Relaxed surfaces of Sc2CuSb4 (P-4m2)

Miller indices refer to the conventional cell with roughly a = 4.2 Å, c = 9.1 Å. A slab's termination, or an adsorbate's site, needn't be the most stable one. Unless it was free, the lattice is the bulk crystal's, which may come from another functional.

A (001) slab (2 Cu, 8 Sb and 4 Sc atoms), relaxed in r2SCAN with the first 6 atoms held:
14
Lattice="4.2325 0 0 0 4.2325 0 0 0 30.6143" pbc="T T F"
Sc 0 2.116 11.769
Sb 0 0 14.128
Sb 2.116 2.116 14.128
Sc 2.116 0 16.486
Sb 0 2.116 17.298
Cu 0 0 18.646
Sc 2.116 0 7.835
Sb 0 2.116 7.774
Cu 0 0 9.465
Sb 2.116 0 10.881
Sb 2.116 0 20.014
Sc 0 2.116 20.76
Sb 0 0 23.02
Sb 2.116 2.116 23.448

A (001) slab (4 Cu, 16 Sb and 8 Sc atoms), relaxed in r2SCAN with the first 16 atoms held:
28
Lattice="4.2325 0 0 0 8.465 0 0 0 32.9729" pbc="T T F"
Cu 0 0 11.968
Cu 0 4.232 11.968
Sb 0 2.116 13.316
Sb 0 6.349 13.316
Sc 2.116 0 14.128
Sc 2.116 4.232 14.128
Sb 0 0 16.486
Sb 2.116 2.116 16.486
Sb 0 4.232 16.486
Sb 2.116 6.349 16.486
Sc 0 2.116 18.845
Sc 0 6.349 18.845
Sb 2.116 0 19.657
Sb 2.116 4.232 19.657
Cu 0 0 21.005
Cu 0 4.232 21.005
Sb 2.116 2.372 7.229
Sb 0 4.206 7.668
Sc 0 2.164 9.972
Sc 0 6.276 10.144
Sb 2.116 8.45 10.354
Sb 2.116 4.224 10.586
Sb 0 6.34 22.363
Sb 0 2.141 22.644
Sc 2.116 4.334 22.83
Sc 2.116 8.419 22.959
Sb 2.116 6.446 25.325
Sb 0 8.325 25.624

A (111) slab (4 Cu, 16 Sb and 8 Sc atoms), relaxed in r2SCAN with the first 12 atoms held:
28
Lattice="5.9856 0 0 2.9928 9.5191 0 0 0 25.5227" pbc="T T F"
Sc 4.489 6.058 11.033
Sb 7.482 6.828 11.288
Sb 2.993 3.348 11.712
Sb 5.986 3.348 11.712
Sb 4.489 9.387 12.135
Sc 4.489 0.639 12.391
Cu 2.993 7.637 13.132
Sc 7.482 5.117 13.874
Sb 4.489 5.887 14.129
Sb 2.993 2.407 14.553
Sb 5.986 2.407 14.553
Sb 7.482 8.446 14.976
Sb 4.524 7.343 8.179
Sc 7.523 6.891 8.465
Sb 3.069 4.251 8.671
Sb 5.967 4.257 8.758
Sb 4.493 0.695 9.06
Sc 1.48 1.613 9.762
Cu 3.17 8.528 10.093
Cu 5.846 8.531 10.143
Sc 4.49 9.232 15.129
Cu 5.94 6.725 16.02
Sc 4.501 4.212 16.462
Sb 1.642 5.117 17.048
Sb 2.614 1.238 17.603
Sb 5.505 1.619 17.672
Sc 7.719 8.177 17.749
Sb 4.72 7.941 17.952

A (110) slab (8 Cu, 32 Sb and 16 Sc atoms), relaxed in r2SCAN with the first 22 atoms held:
56
Lattice="5.9856 0 0 0 18.0729 0 0 0 26.8713" pbc="T T F"
Sb 1.496 1.348 11.939
Sc 4.489 2.16 11.939
Sc 1.496 6.877 11.939
Sb 4.489 7.688 11.939
Sb 1.496 10.384 11.939
Sc 4.489 11.196 11.939
Sc 1.496 15.913 11.939
Sb 4.489 16.725 11.939
Cu 0 0 13.436
Sb 0 4.518 13.436
Sb 2.993 4.518 13.436
Cu 0 9.036 13.436
Sb 0 13.555 13.436
Sb 2.993 13.555 13.436
Sb 4.489 1.348 14.932
Sc 1.496 2.16 14.932
Sc 4.489 6.877 14.932
Sb 1.496 7.688 14.932
Sb 4.489 10.384 14.932
Sc 1.496 11.196 14.932
Sc 4.489 15.913 14.932
Sb 1.496 16.725 14.932
Sb 0.322 5.024 7.649
Sb 5.664 13.049 7.649
Sb 1.588 7.644 8.584
Sb 4.398 10.429 8.584
Sb 4.833 1.002 8.886
Sb 1.153 17.071 8.886
Sc 1.407 2.223 9.236
Sc 4.509 6.822 9.184
Sc 1.476 11.251 9.184
Sc 4.578 15.85 9.236
Cu 0 9.036 10.185
Cu 2.993 0 10.373
Sb 0.013 4.511 10.423
Sb 3.014 4.496 10.417
Cu 2.993 9.036 10.397
Sb 2.971 13.577 10.417
Sb 5.973 13.562 10.423
Sb 0.093 4.483 16.477
Sb 3.058 4.55 16.538
Cu 2.993 9.036 16.506
Sb 2.928 13.522 16.538
Sb 5.893 13.59 16.477
Cu 0 0 16.625
Cu 2.993 0 16.569
Sc 4.516 2.218 17.658
Sc 1.411 6.962 17.65
Sc 4.574 11.11 17.65
Sc 1.469 15.855 17.658
Sb 4.586 7.704 18.017
Sb 1.399 10.369 18.017
Sb 1.515 1.519 18.097
Sb 4.47 16.554 18.097
Sb 3.287 5.403 19.274
Sb 2.699 12.669 19.274

A (112) slab (5 Cu, 20 Sb and 10 Sc atoms), relaxed in r2SCAN:
35
Lattice="5.9856 0 0 0 10.839 0 0 0 25.8866" pbc="T T F"
Sb 4.54 0.059 7.469
Sb 3.064 3.667 7.829
Sb 0.011 3.705 7.901
Sb 4.685 7.023 8.011
Cu 3.145 8.974 8.131
Sc 1.465 0.82 8.178
Sc 1.638 6.402 8.367
Sb 1.425 9.274 9.868
Cu 5.789 7.366 10.332
Sb 2.962 2.137 10.407
Sb 5.951 2.122 10.411
Sc 4.47 10.16 10.43
Sc 4.47 4.791 10.596
Sb 1.42 5.493 11.034
Sb 4.445 7.821 12.407
Sc 1.444 8.504 12.838
Sb 2.961 0.461 12.943
Sb 5.972 0.461 12.943
Cu 2.965 5.881 12.943
Sc 1.444 3.258 13.048
Sb 4.445 3.941 13.48
Sb 1.42 6.269 14.852
Sc 4.47 6.971 15.29
Sc 4.47 1.602 15.457
Sb 2.962 9.625 15.48
Sb 5.951 9.64 15.476
Cu 5.789 4.395 15.555
Sb 1.425 2.488 16.018
Sc 1.638 5.36 17.519
Sc 1.465 0.103 17.708
Cu 3.145 2.788 17.756
Sb 4.685 4.738 17.875
Sb 0.011 8.057 17.985
Sb 3.064 8.095 18.058
Sb 4.54 0.864 18.418
